Relaxed structures from a DFT study of Ta at the coincidence interface of Mo(110) with Ti-terminated TiN(111)

They can include metastable forms and reference structures, such as a clean host or a free molecule. Learned potentials proposed many of the starting structures, and made any amorphous part.

A periodic cell (Mo83N39TaTi52), relaxed in r2SCAN with the first 40 atoms held:
175
Lattice="7.2762 2.5725 0 -1.819 12.8626 0 1.4082 1.3979 23.1221" pbc="T T T"
N 3.259 3.461 18.85
N 6.189 3.461 18.849
N 0.016 13.747 18.849
N 1.681 6.017 18.855
N 4.643 6.024 18.851
N 7.595 6.029 18.851
N 3.031 8.578 18.867
N 5.992 8.583 18.862
N 7.358 11.148 18.868
N 1.496 11.155 18.86
N 4.421 11.15 18.865
N 2.935 13.741 18.851
N 5.852 13.734 18.855
Ti 1.846 2.611 20.042
Ti 4.768 2.605 20.049
Ti 3.209 5.189 20.025
Ti 6.176 5.189 20.032
Ti 1.546 7.737 20.031
Ti 4.521 7.745 20.024
Ti 7.502 7.755 20.022
Ti 2.92 10.304 20.05
Ti 5.861 10.306 20.041
Ti -0.001 10.304 20.053
Ti 1.472 12.885 20.053
Ti 4.369 12.88 20.054
Ti 5.852 15.462 20.052
Mo 3.229 3.897 22.427
Mo 5.931 3.897 22.409
Mo 2.426 6.517 22.389
Mo 5.132 6.501 22.402
Mo 7.82 6.482 22.423
Mo 1.534 9.121 22.399
Mo 4.26 9.118 22.399
Mo 6.982 9.105 22.392
Mo 0.562 11.66 22.371
Mo 3.323 11.675 22.378
Mo 6.073 11.687 22.39
Mo -0.437 14.193 22.389
Mo 2.311 14.204 22.375
Mo 5.072 14.217 22.37
Mo 0.953 1.242 1.492
Mo 0.055 3.822 1.525
Mo 2.774 3.82 1.516
Mo 5.5 3.818 1.504
Mo 1.893 6.395 1.507
Mo 4.614 6.396 1.52
Mo 0.979 8.976 1.47
Mo 3.713 8.971 1.48
Mo 6.444 8.97 1.49
Mo 0.05 11.543 1.466
Mo 2.784 11.547 1.463
Mo 5.519 11.549 1.466
Mo 1.864 14.107 1.483
Mo 4.594 14.11 1.471
Mo 1.878 2.536 3.725
Mo 4.604 2.535 3.715
Mo 0.964 5.112 3.721
Mo 3.698 5.109 3.722
Mo 6.429 5.106 3.724
Mo 0.056 7.685 3.705
Mo 2.782 7.686 3.71
Mo 5.511 7.684 3.72
Mo -0.851 10.257 3.694
Mo 1.879 10.256 3.697
Mo 4.607 10.257 3.701
Mo 0.962 12.828 3.704
Mo 3.694 12.829 3.698
Mo 5.51 15.4 3.709
Mo 2.776 3.816 5.945
Mo 1.874 6.401 5.946
Mo 4.609 6.407 5.937
Mo 0.963 8.976 5.928
Mo 3.697 8.975 5.934
Mo 6.426 8.976 5.938
Mo 0.058 11.545 5.938
Mo 2.784 11.547 5.933
Mo 5.512 11.548 5.931
Mo 1.881 14.112 5.949
Mo 4.612 14.115 5.941
Mo 0.97 1.248 5.955
Mo 0.054 3.825 5.955
Mo 5.516 3.823 5.96
Mo 0.041 7.691 8.147
Mo -0.838 10.261 8.148
Mo 1.884 10.261 8.136
Mo 4.604 10.262 8.135
Mo 1.878 2.534 8.197
Mo 4.623 2.52 8.19
Mo 0.929 5.113 8.183
Ta 3.683 5.11 8.194
Mo 6.441 5.104 8.197
Mo 2.758 7.709 8.159
Mo 5.497 7.688 8.175
Mo 0.977 12.835 8.17
Mo 3.71 12.836 8.16
Mo 5.529 15.403 8.184
Mo 1.018 1.263 10.414
Mo 2.756 3.806 10.43
Mo 5.53 3.829 10.417
Mo 1.812 6.356 10.388
Mo 4.539 6.379 10.415
Mo 7.283 6.374 10.406
Mo 6.361 8.945 10.39
Mo 0.922 8.97 10.395
Mo 3.635 8.956 10.395
Mo 0.127 11.58 10.364
Mo 2.818 11.574 10.357
Mo 5.503 11.558 10.374
Mo 1.955 14.14 10.404
Mo 4.692 14.149 10.388
Ti 1.811 2.596 12.73
Ti 4.707 2.591 12.735
Ti 0.348 5.177 12.737
Ti 3.276 5.177 12.736
Ti 6.188 5.172 12.734
Ti 4.679 7.748 12.748
Ti 1.423 12.873 12.737
Ti 4.359 12.868 12.747
Ti 5.786 15.451 12.732
Ti 1.71 7.744 12.755
Ti 0.043 10.292 12.757
Ti 3.022 10.296 12.761
Ti 6.006 10.305 12.761
N 3.258 1.735 13.934
N 1.777 4.327 13.922
N 4.699 4.32 13.926
N 7.616 4.313 13.931
N 0.229 6.901 13.916
N 3.183 6.904 13.916
N 6.125 6.903 13.918
N 1.576 9.461 13.929
N 4.541 9.469 13.923
N 0.011 12.019 13.934
N 2.946 12.022 13.933
N 5.894 12.027 13.933
N 4.36 14.592 13.935
Ti 3.224 3.461 15.131
Ti 6.15 3.456 15.13
Ti 1.704 6.044 15.134
Ti 4.641 6.041 15.134
Ti 7.573 6.038 15.132
Ti 0.139 8.604 15.14
Ti 3.091 8.611 15.14
Ti 6.038 8.614 15.137
Ti 1.515 11.168 15.134
Ti 4.464 11.172 15.138
Ti -0.018 13.742 15.128
Ti 2.911 13.738 15.129
Ti 5.848 13.739 15.13
N 1.793 2.597 16.387
N 4.721 2.596 16.39
N 3.199 5.169 16.384
N 6.137 5.17 16.385
N 1.631 7.74 16.392
N 4.583 7.741 16.388
N 7.532 7.741 16.385
N 0.067 10.311 16.4
N 3.009 10.312 16.399
N 5.957 10.312 16.397
N 1.478 12.883 16.396
N 4.408 12.883 16.399
N 5.828 15.457 16.393
Ti 1.748 4.311 17.648
Ti 3.123 6.873 17.643
Ti 6.075 6.879 17.645
Ti 1.563 9.437 17.65
Ti 4.503 9.437 17.647
Ti 7.449 9.44 17.645
Ti 4.694 4.313 17.653
Ti 7.632 4.314 17.655
Ti 0.048 12.02 17.654
Ti 2.974 12.015 17.653
Ti 5.904 12.012 17.651
Ti 1.47 14.602 17.656
Ti 4.398 14.598 17.655

A periodic cell (Mo83N39TaTi52), relaxed in r2SCAN with the first 40 atoms held:
175
Lattice="7.2762 2.5725 0 -1.819 12.8626 0 1.4082 1.3979 23.1221" pbc="T T T"
N 3.259 3.461 18.85
N 6.189 3.461 18.849
N 0.016 13.747 18.849
N 1.681 6.017 18.855
N 4.643 6.024 18.851
N 7.595 6.029 18.851
N 3.031 8.578 18.867
N 5.992 8.583 18.862
N 7.358 11.148 18.868
N 1.496 11.155 18.86
N 4.421 11.15 18.865
N 2.935 13.741 18.851
N 5.852 13.734 18.855
Ti 1.846 2.611 20.042
Ti 4.768 2.605 20.049
Ti 3.209 5.189 20.025
Ti 6.176 5.189 20.032
Ti 1.546 7.737 20.031
Ti 4.521 7.745 20.024
Ti 7.502 7.755 20.022
Ti 2.92 10.304 20.05
Ti 5.861 10.306 20.041
Ti -0.001 10.304 20.053
Ti 1.472 12.885 20.053
Ti 4.369 12.88 20.054
Ti 5.852 15.462 20.052
Mo 3.229 3.897 22.427
Mo 5.931 3.897 22.409
Mo 2.426 6.517 22.389
Mo 5.132 6.501 22.402
Mo 7.82 6.482 22.423
Mo 1.534 9.121 22.399
Mo 4.26 9.118 22.399
Mo 6.982 9.105 22.392
Mo 0.562 11.66 22.371
Mo 3.323 11.675 22.378
Mo 6.073 11.687 22.39
Mo -0.437 14.193 22.389
Mo 2.311 14.204 22.375
Mo 5.072 14.217 22.37
Mo 0.953 1.243 1.492
Mo 0.055 3.822 1.522
Mo 2.774 3.819 1.514
Mo 5.499 3.818 1.504
Mo 1.893 6.395 1.507
Mo 4.613 6.394 1.519
Mo 0.979 8.974 1.469
Mo 3.713 8.972 1.479
Mo 6.443 8.969 1.49
Mo 0.049 11.543 1.465
Mo 2.784 11.546 1.463
Mo 5.52 11.547 1.466
Mo 1.864 14.106 1.483
Mo 4.593 14.111 1.47
Mo 1.877 2.534 3.72
Mo 4.601 2.535 3.715
Mo 0.966 5.108 3.719
Mo 3.698 5.108 3.726
Mo 6.427 5.105 3.723
Mo 0.058 7.683 3.709
Mo 2.784 7.683 3.711
Mo 5.513 7.682 3.717
Mo -0.852 10.255 3.692
Mo 1.878 10.255 3.697
Mo 4.607 10.255 3.7
Mo 0.961 12.828 3.7
Mo 3.694 12.826 3.697
Mo 5.507 15.399 3.708
Mo 1.878 6.397 5.948
Mo 4.606 6.393 5.947
Mo 0.962 8.973 5.926
Mo 3.696 8.969 5.929
Mo 6.429 8.966 5.936
Mo 0.056 11.544 5.934
Mo 2.78 11.546 5.927
Mo 5.509 11.543 5.931
Mo 1.881 14.114 5.947
Mo 4.609 14.115 5.94
Mo 0.97 1.251 5.953
Mo 0.056 3.824 5.956
Mo 2.784 3.824 5.958
Mo 5.515 3.824 5.958
Mo 0.04 7.684 8.139
Mo 2.756 7.671 8.137
Mo -0.84 10.265 8.14
Mo 1.882 10.259 8.135
Mo 4.604 10.263 8.121
Mo 1.882 2.534 8.191
Mo 4.615 2.54 8.184
Mo 0.954 5.101 8.178
Mo 3.689 5.099 8.184
Mo 6.428 5.102 8.186
Mo 5.494 7.678 8.172
Mo 0.977 12.838 8.163
Mo 3.709 12.838 8.154
Mo 5.526 15.407 8.177
Mo 1.02 1.27 10.408
Mo 2.768 3.811 10.408
Mo 5.535 3.828 10.41
Mo 4.56 6.34 10.386
Mo 1.811 6.354 10.381
Mo 7.293 6.367 10.4
Mo 6.399 8.93 10.384
Mo 0.879 8.967 10.389
Ta 3.641 8.95 10.393
Mo 0.117 11.586 10.361
Mo 2.798 11.598 10.358
Mo 5.489 11.553 10.374
Mo 1.953 14.148 10.398
Mo 4.688 14.155 10.38
Ti 1.81 2.598 12.729
Ti 4.706 2.595 12.73
Ti 0.349 5.175 12.739
Ti 3.275 5.176 12.73
Ti 6.189 5.172 12.732
Ti 1.421 12.879 12.74
Ti 4.36 12.873 12.748
Ti 5.786 15.452 12.732
Ti 1.71 7.743 12.75
Ti 4.679 7.742 12.76
Ti 0.044 10.294 12.755
Ti 3.016 10.311 12.779
Ti 6.003 10.305 12.76
N 3.257 1.738 13.934
N 1.779 4.327 13.92
N 4.698 4.321 13.924
N 7.617 4.314 13.93
N 0.229 6.902 13.915
N 3.18 6.903 13.917
N 6.126 6.901 13.919
N 1.574 9.461 13.93
N 4.541 9.47 13.929
N 0.01 12.021 13.934
N 2.946 12.027 13.937
N 5.895 12.028 13.931
N 4.36 14.595 13.934
Ti 3.224 3.462 15.13
Ti 6.15 3.457 15.129
Ti 1.703 6.044 15.134
Ti 4.642 6.041 15.133
Ti 7.573 6.038 15.133
Ti 0.139 8.605 15.139
Ti 3.091 8.611 15.142
Ti 6.036 8.616 15.138
Ti 1.514 11.171 15.136
Ti 4.465 11.173 15.139
Ti -0.019 13.743 15.129
Ti 2.912 13.74 15.129
Ti 5.849 13.74 15.13
N 1.794 2.598 16.387
N 4.721 2.598 16.39
N 3.199 5.169 16.383
N 6.138 5.169 16.385
N 1.631 7.74 16.392
N 4.582 7.74 16.389
N 7.531 7.742 16.385
N 0.067 10.311 16.4
N 3.009 10.313 16.4
N 5.957 10.313 16.397
N 1.478 12.885 16.397
N 4.408 12.884 16.399
N 5.827 15.458 16.393
Ti 1.749 4.311 17.649
Ti 3.123 6.873 17.643
Ti 6.075 6.879 17.645
Ti 1.563 9.437 17.65
Ti 4.503 9.437 17.648
Ti 7.449 9.44 17.645
Ti 4.693 4.314 17.652
Ti 7.633 4.314 17.655
Ti 0.048 12.021 17.654
Ti 2.974 12.016 17.653
Ti 5.904 12.013 17.652
Ti 1.47 14.603 17.657
Ti 4.398 14.598 17.655

A periodic cell (Mo83N39TaTi52), relaxed in r2SCAN with the first 40 atoms held:
175
Lattice="7.2762 2.5725 0 -1.819 12.8626 0 1.4082 1.3979 23.1221" pbc="T T T"
N 3.259 3.461 18.85
N 6.189 3.461 18.849
N 0.016 13.747 18.849
N 1.681 6.017 18.855
N 4.643 6.024 18.851
N 7.595 6.029 18.851
N 3.031 8.578 18.867
N 5.992 8.583 18.862
N 7.358 11.148 18.868
N 1.496 11.155 18.86
N 4.421 11.15 18.865
N 2.935 13.741 18.851
N 5.852 13.734 18.855
Ti 1.846 2.611 20.042
Ti 4.768 2.605 20.049
Ti 3.209 5.189 20.025
Ti 6.176 5.189 20.032
Ti 1.546 7.737 20.031
Ti 4.521 7.745 20.024
Ti 7.502 7.755 20.022
Ti 2.92 10.304 20.05
Ti 5.861 10.306 20.041
Ti -0.001 10.304 20.053
Ti 1.472 12.885 20.053
Ti 4.369 12.88 20.054
Ti 5.852 15.462 20.052
Mo 3.229 3.897 22.427
Mo 5.931 3.897 22.409
Mo 2.426 6.517 22.389
Mo 5.132 6.501 22.402
Mo 7.82 6.482 22.423
Mo 1.534 9.121 22.399
Mo 4.26 9.118 22.399
Mo 6.982 9.105 22.392
Mo 0.562 11.66 22.371
Mo 3.323 11.675 22.378
Mo 6.073 11.687 22.39
Mo -0.437 14.193 22.389
Mo 2.311 14.204 22.375
Mo 5.072 14.217 22.37
Mo 0.954 1.244 1.492
Mo 0.056 3.822 1.523
Mo 2.776 3.821 1.515
Mo 5.501 3.817 1.505
Mo 1.895 6.394 1.507
Mo 4.615 6.394 1.519
Mo 0.981 8.973 1.469
Mo 3.714 8.972 1.48
Mo 6.446 8.968 1.491
Mo 0.051 11.543 1.468
Mo 2.785 11.546 1.464
Mo 5.522 11.547 1.466
Mo 1.864 14.107 1.482
Mo 4.595 14.111 1.472
Mo 1.878 2.535 3.722
Mo 4.601 2.537 3.715
Mo 0.97 5.109 3.721
Mo 3.7 5.107 3.726
Mo 6.429 5.107 3.726
Mo 0.064 7.683 3.705
Mo 2.789 7.683 3.712
Mo 5.516 7.683 3.718
Mo -0.845 10.254 3.693
Mo 1.884 10.256 3.7
Mo 4.614 10.254 3.699
Mo 0.962 12.829 3.701
Mo 3.697 12.828 3.693
Mo 5.51 15.399 3.712
Mo 1.881 6.395 5.949
Mo 0.971 8.965 5.928
Mo 3.701 8.965 5.934
Mo 6.434 8.966 5.938
Mo 0.063 11.545 5.934
Mo 2.782 11.536 5.915
Mo 5.519 11.542 5.928
Mo 1.885 14.118 5.949
Mo 4.621 14.126 5.926
Mo 0.975 1.257 5.955
Mo 0.058 3.826 5.959
Mo 2.785 3.827 5.959
Mo 5.52 3.829 5.961
Mo 4.607 6.396 5.955
Mo 0.05 7.681 8.147
Mo 4.614 10.235 8.135
Mo -0.808 10.257 8.145
Mo 1.887 10.255 8.138
Mo 1.886 2.542 8.197
Mo 4.614 2.562 8.19
Mo 0.958 5.108 8.186
Mo 3.694 5.106 8.192
Mo 6.433 5.109 8.195
Mo 2.768 7.682 8.16
Mo 5.499 7.683 8.175
Mo 0.97 12.84 8.173
Ta 3.723 12.834 8.162
Mo 5.537 15.411 8.185
Mo 1.029 1.278 10.415
Mo 2.772 3.819 10.414
Mo 5.539 3.834 10.416
Mo 1.813 6.356 10.385
Mo 4.546 6.362 10.39
Mo 7.292 6.375 10.402
Mo 3.645 8.944 10.396
Mo 6.365 8.931 10.39
Mo 0.925 8.958 10.395
Mo 0.137 11.582 10.367
Mo 2.824 11.559 10.38
Mo 5.502 11.558 10.377
Mo 1.965 14.147 10.406
Mo 4.71 14.163 10.402
Ti 1.81 2.6 12.73
Ti 4.704 2.598 12.734
Ti 0.346 5.178 12.737
Ti 3.274 5.179 12.732
Ti 6.186 5.176 12.73
Ti 4.672 7.748 12.747
Ti 1.42 12.877 12.741
Ti 5.785 15.453 12.732
Ti 1.704 7.744 12.757
Ti 0.039 10.294 12.756
Ti 3.015 10.294 12.765
Ti 6.002 10.306 12.759
Ti 4.355 12.869 12.751
N 3.256 1.737 13.934
N 1.776 4.329 13.921
N 4.698 4.323 13.926
N 7.615 4.316 13.93
N 0.225 6.902 13.915
N 3.18 6.906 13.914
N 6.122 6.905 13.916
N 1.571 9.461 13.931
N 4.538 9.468 13.923
N 0.007 12.02 13.934
N 2.943 12.022 13.934
N 5.891 12.027 13.933
N 4.357 14.595 13.934
Ti 3.222 3.463 15.13
Ti 6.148 3.458 15.129
Ti 1.702 6.045 15.135
Ti 4.639 6.043 15.132
Ti 7.571 6.04 15.131
Ti 0.136 8.605 15.141
Ti 3.088 8.611 15.141
Ti 6.035 8.616 15.137
Ti 1.512 11.17 15.135
Ti 4.46 11.173 15.137
Ti -0.021 13.744 15.128
Ti 2.91 13.74 15.129
Ti 5.845 13.74 15.13
N 1.792 2.598 16.386
N 4.72 2.597 16.39
N 3.198 5.17 16.384
N 6.136 5.171 16.384
N 1.629 7.741 16.393
N 4.581 7.741 16.388
N 7.53 7.742 16.384
N 0.066 10.311 16.4
N 3.008 10.312 16.4
N 5.955 10.313 16.397
N 1.476 12.884 16.397
N 4.407 12.883 16.399
N 5.826 15.458 16.393
Ti 1.748 4.311 17.648
Ti 3.122 6.874 17.643
Ti 6.075 6.879 17.644
Ti 1.563 9.437 17.65
Ti 4.503 9.437 17.648
Ti 7.448 9.44 17.645
Ti 4.693 4.314 17.652
Ti 7.632 4.314 17.655
Ti 0.047 12.021 17.654
Ti 2.974 12.016 17.653
Ti 5.904 12.012 17.651
Ti 1.47 14.603 17.656
Ti 4.398 14.598 17.655

A periodic cell (Mo83N39TaTi52), relaxed in r2SCAN with the first 40 atoms held:
175
Lattice="7.2762 2.5725 0 -1.819 12.8626 0 1.4082 1.3979 23.1221" pbc="T T T"
N 3.259 3.461 18.85
N 6.189 3.461 18.849
N 0.016 13.747 18.849
N 1.681 6.017 18.855
N 4.643 6.024 18.851
N 7.595 6.029 18.851
N 3.031 8.578 18.867
N 5.992 8.583 18.862
N 7.358 11.148 18.868
N 1.496 11.155 18.86
N 4.421 11.15 18.865
N 2.935 13.741 18.851
N 5.852 13.734 18.855
Ti 1.846 2.611 20.042
Ti 4.768 2.605 20.049
Ti 3.209 5.189 20.025
Ti 6.176 5.189 20.032
Ti 1.546 7.737 20.031
Ti 4.521 7.745 20.024
Ti 7.502 7.755 20.022
Ti 2.92 10.304 20.05
Ti 5.861 10.306 20.041
Ti -0.001 10.304 20.053
Ti 1.472 12.885 20.053
Ti 4.369 12.88 20.054
Ti 5.852 15.462 20.052
Mo 3.229 3.897 22.427
Mo 5.931 3.897 22.409
Mo 2.426 6.517 22.389
Mo 5.132 6.501 22.402
Mo 7.82 6.482 22.423
Mo 1.534 9.121 22.399
Mo 4.26 9.118 22.399
Mo 6.982 9.105 22.392
Mo 0.562 11.66 22.371
Mo 3.323 11.675 22.378
Mo 6.073 11.687 22.39
Mo -0.437 14.193 22.389
Mo 2.311 14.204 22.375
Mo 5.072 14.217 22.37
Mo 0.953 1.244 1.494
Mo 0.055 3.822 1.523
Mo 2.774 3.82 1.516
Mo 5.499 3.817 1.503
Mo 1.893 6.395 1.507
Mo 4.613 6.395 1.522
Mo 0.978 8.974 1.472
Mo 3.713 8.973 1.477
Mo 6.443 8.97 1.492
Mo 0.049 11.543 1.465
Mo 2.783 11.547 1.464
Mo 5.519 11.549 1.465
Mo 1.863 14.106 1.482
Mo 4.594 14.111 1.472
Mo 1.878 2.534 3.721
Mo 4.603 2.536 3.716
Mo 0.966 5.111 3.719
Mo 3.699 5.107 3.724
Mo 6.427 5.108 3.728
Mo 0.056 7.686 3.704
Mo 2.783 7.684 3.715
Mo 5.51 7.686 3.716
Mo -0.852 10.256 3.695
Mo 1.878 10.257 3.697
Mo 4.605 10.258 3.7
Mo 0.962 12.829 3.704
Mo 3.693 12.829 3.696
Mo 5.508 15.4 3.711
Mo 0.046 3.816 5.942
Mo 1.882 6.408 5.931
Mo 0.966 8.977 5.93
Mo 3.697 8.977 5.932
Mo 6.422 8.974 5.939
Mo 0.058 11.547 5.938
Mo 2.783 11.549 5.933
Mo 5.508 11.55 5.926
Mo 1.884 14.115 5.948
Mo 4.609 14.116 5.944
Mo 0.968 1.249 5.956
Mo 2.784 3.823 5.96
Mo 5.513 3.821 5.96
Mo 4.601 6.398 5.95
Mo 0.033 7.71 8.144
Mo -0.838 10.262 8.147
Mo 1.885 10.263 8.136
Mo 4.598 10.264 8.137
Mo 1.888 2.517 8.195
Mo 4.615 2.537 8.192
Ta 0.946 5.111 8.186
Mo 3.704 5.104 8.193
Mo 6.418 5.104 8.198
Mo 2.767 7.69 8.161
Mo 5.47 7.688 8.172
Mo 0.978 12.838 8.171
Mo 3.71 12.836 8.16
Mo 5.522 15.405 8.181
Mo 1.018 1.267 10.413
Mo 2.763 3.814 10.414
Mo 5.529 3.822 10.417
Mo 1.806 6.375 10.408
Mo 4.536 6.362 10.395
Mo 7.271 6.365 10.421
Mo 6.363 8.934 10.389
Mo 0.919 8.972 10.393
Mo 3.638 8.958 10.397
Mo 0.125 11.582 10.364
Mo 2.816 11.576 10.357
Mo 5.499 11.56 10.378
Mo 1.955 14.141 10.405
Mo 4.689 14.151 10.384
Ti 1.811 2.595 12.734
Ti 4.706 2.593 12.73
Ti 0.349 5.177 12.741
Ti 3.277 5.175 12.735
Ti 6.187 5.172 12.73
Ti 4.677 7.747 12.746
Ti 1.423 12.873 12.738
Ti 4.36 12.867 12.748
Ti 5.787 15.45 12.732
Ti 1.713 7.744 12.759
Ti 0.044 10.293 12.757
Ti 3.023 10.296 12.761
Ti 6.008 10.306 12.76
N 3.258 1.734 13.934
N 1.778 4.326 13.922
N 4.699 4.32 13.926
N 7.617 4.314 13.931
N 0.23 6.901 13.917
N 3.184 6.904 13.915
N 6.125 6.903 13.918
N 1.577 9.462 13.93
N 4.542 9.468 13.922
N 0.011 12.019 13.934
N 2.947 12.022 13.933
N 5.895 12.026 13.932
N 4.36 14.593 13.934
Ti 3.225 3.461 15.131
Ti 6.151 3.456 15.129
Ti 1.705 6.043 15.136
Ti 4.642 6.042 15.134
Ti 7.573 6.038 15.132
Ti 0.14 8.605 15.141
Ti 3.091 8.61 15.14
Ti 6.038 8.616 15.137
Ti 1.516 11.168 15.134
Ti 4.465 11.172 15.137
Ti -0.019 13.741 15.128
Ti 2.912 13.739 15.128
Ti 5.849 13.738 15.131
N 1.793 2.597 16.387
N 4.721 2.596 16.39
N 3.2 5.169 16.384
N 6.138 5.169 16.384
N 1.632 7.74 16.393
N 4.583 7.741 16.388
N 7.531 7.741 16.385
N 0.068 10.311 16.4
N 3.01 10.312 16.399
N 5.957 10.312 16.397
N 1.478 12.883 16.396
N 4.408 12.883 16.398
N 5.828 15.457 16.393
Ti 1.749 4.311 17.648
Ti 3.123 6.873 17.643
Ti 6.075 6.879 17.644
Ti 1.563 9.437 17.65
Ti 4.503 9.437 17.647
Ti 7.449 9.44 17.645
Ti 4.694 4.313 17.652
Ti 7.633 4.314 17.655
Ti 0.048 12.02 17.654
Ti 2.974 12.016 17.653
Ti 5.904 12.012 17.651
Ti 1.47 14.602 17.656
Ti 4.398 14.598 17.655

A periodic cell (Mo83N39TaTi52), relaxed in r2SCAN with the first 40 atoms held:
175
Lattice="7.2762 2.5725 0 -1.819 12.8626 0 1.4082 1.3979 23.1221" pbc="T T T"
N 3.259 3.461 18.85
N 6.189 3.461 18.849
N 0.016 13.747 18.849
N 1.681 6.017 18.855
N 4.643 6.024 18.851
N 7.595 6.029 18.851
N 3.031 8.578 18.867
N 5.992 8.583 18.862
N 7.358 11.148 18.868
N 1.496 11.155 18.86
N 4.421 11.15 18.865
N 2.935 13.741 18.851
N 5.852 13.734 18.855
Ti 1.846 2.611 20.042
Ti 4.768 2.605 20.049
Ti 3.209 5.189 20.025
Ti 6.176 5.189 20.032
Ti 1.546 7.737 20.031
Ti 4.521 7.745 20.024
Ti 7.502 7.755 20.022
Ti 2.92 10.304 20.05
Ti 5.861 10.306 20.041
Ti -0.001 10.304 20.053
Ti 1.472 12.885 20.053
Ti 4.369 12.88 20.054
Ti 5.852 15.462 20.052
Mo 3.229 3.897 22.427
Mo 5.931 3.897 22.409
Mo 2.426 6.517 22.389
Mo 5.132 6.501 22.402
Mo 7.82 6.482 22.423
Mo 1.534 9.121 22.399
Mo 4.26 9.118 22.399
Mo 6.982 9.105 22.392
Mo 0.562 11.66 22.371
Mo 3.323 11.675 22.378
Mo 6.073 11.687 22.39
Mo -0.437 14.193 22.389
Mo 2.311 14.204 22.375
Mo 5.072 14.217 22.37
Mo 0.954 1.243 1.495
Mo 0.057 3.822 1.522
Mo 2.776 3.821 1.516
Mo 5.501 3.818 1.503
Mo 1.895 6.394 1.506
Mo 4.616 6.395 1.519
Mo 0.981 8.974 1.471
Mo 3.715 8.97 1.477
Mo 6.446 8.969 1.493
Mo 0.051 11.543 1.466
Mo 2.785 11.546 1.466
Mo 5.521 11.547 1.466
Mo 1.865 14.108 1.481
Mo 4.595 14.111 1.472
Mo 1.879 2.534 3.723
Mo 4.603 2.537 3.716
Mo 0.97 5.109 3.723
Mo 3.701 5.107 3.724
Mo 6.429 5.107 3.727
Mo 0.064 7.682 3.704
Mo 2.79 7.683 3.711
Mo 5.517 7.683 3.718
Mo -0.847 10.255 3.691
Mo 1.885 10.254 3.695
Mo 4.612 10.257 3.704
Mo 0.964 12.827 3.706
Mo 3.694 12.83 3.696
Mo 5.509 15.401 3.708
Mo 1.885 6.393 5.944
Mo 0.974 8.968 5.931
Mo 3.702 8.963 5.933
Mo 6.43 8.964 5.94
Mo 2.789 11.546 5.928
Mo 5.511 11.535 5.913
Mo 0.07 11.555 5.92
Mo 1.887 14.12 5.948
Mo 4.613 14.119 5.942
Mo 0.976 1.257 5.957
Mo 0.059 3.824 5.96
Mo 2.788 3.826 5.963
Mo 5.517 3.826 5.959
Mo 4.607 6.395 5.955
Mo 0.057 7.662 8.144
Mo 1.913 10.255 8.135
Mo 4.604 10.253 8.136
Mo 1.892 2.538 8.195
Mo 4.619 2.545 8.192
Mo 0.956 5.108 8.185
Mo 3.693 5.106 8.192
Mo 6.43 5.107 8.196
Mo 2.773 7.68 8.162
Mo 5.497 7.679 8.175
Ta -0.827 10.259 8.151
Mo 0.991 12.84 8.174
Mo 3.699 12.838 8.161
Mo 5.527 15.427 8.182
Mo 1.028 1.275 10.414
Mo 2.774 3.817 10.411
Mo 5.538 3.834 10.418
Mo 1.814 6.353 10.388
Mo 4.547 6.36 10.391
Mo 7.292 6.372 10.401
Mo 3.641 8.943 10.397
Mo 6.366 8.931 10.39
Mo 0.923 8.968 10.395
Mo 5.505 11.543 10.393
Mo 0.149 11.593 10.383
Mo 2.829 11.576 10.359
Mo 1.966 14.154 10.406
Mo 4.701 14.156 10.389
Ti 1.81 2.6 12.73
Ti 4.706 2.595 12.731
Ti 0.346 5.177 12.737
Ti 3.274 5.179 12.732
Ti 6.185 5.176 12.731
Ti 4.672 7.748 12.746
Ti 1.42 12.876 12.736
Ti 5.784 15.455 12.736
Ti 1.705 7.744 12.754
Ti 0.037 10.291 12.761
Ti 3.017 10.298 12.759
Ti 6.002 10.303 12.766
Ti 4.355 12.872 12.751
N 3.256 1.737 13.933
N 1.776 4.329 13.92
N 4.697 4.323 13.925
N 7.615 4.316 13.931
N 0.226 6.901 13.917
N 3.179 6.906 13.913
N 6.122 6.905 13.916
N 1.573 9.462 13.93
N 4.537 9.468 13.923
N 0.008 12.021 13.934
N 2.943 12.023 13.933
N 5.89 12.027 13.934
N 4.358 14.595 13.936
Ti 3.223 3.464 15.13
Ti 6.148 3.458 15.129
Ti 1.702 6.045 15.134
Ti 4.639 6.043 15.133
Ti 7.571 6.039 15.13
Ti 0.136 8.605 15.141
Ti 3.087 8.612 15.139
Ti 6.036 8.616 15.138
Ti 1.512 11.17 15.134
Ti 4.46 11.174 15.138
Ti -0.021 13.743 15.128
Ti 2.909 13.741 15.129
Ti 5.846 13.74 15.131
N 1.792 2.598 16.387
N 4.72 2.597 16.39
N 3.198 5.17 16.383
N 6.136 5.171 16.384
N 1.63 7.741 16.393
N 4.581 7.741 16.388
N 7.53 7.742 16.385
N 0.066 10.311 16.4
N 3.008 10.312 16.399
N 5.955 10.313 16.398
N 1.477 12.884 16.396
N 4.406 12.883 16.399
N 5.826 15.458 16.393
Ti 1.748 4.311 17.648
Ti 3.123 6.874 17.643
Ti 6.075 6.879 17.644
Ti 1.562 9.437 17.65
Ti 4.503 9.437 17.647
Ti 7.449 9.441 17.645
Ti 4.693 4.314 17.652
Ti 7.632 4.315 17.655
Ti 0.047 12.021 17.654
Ti 2.974 12.016 17.653
Ti 5.904 12.012 17.652
Ti 1.469 14.603 17.656
Ti 4.398 14.598 17.655
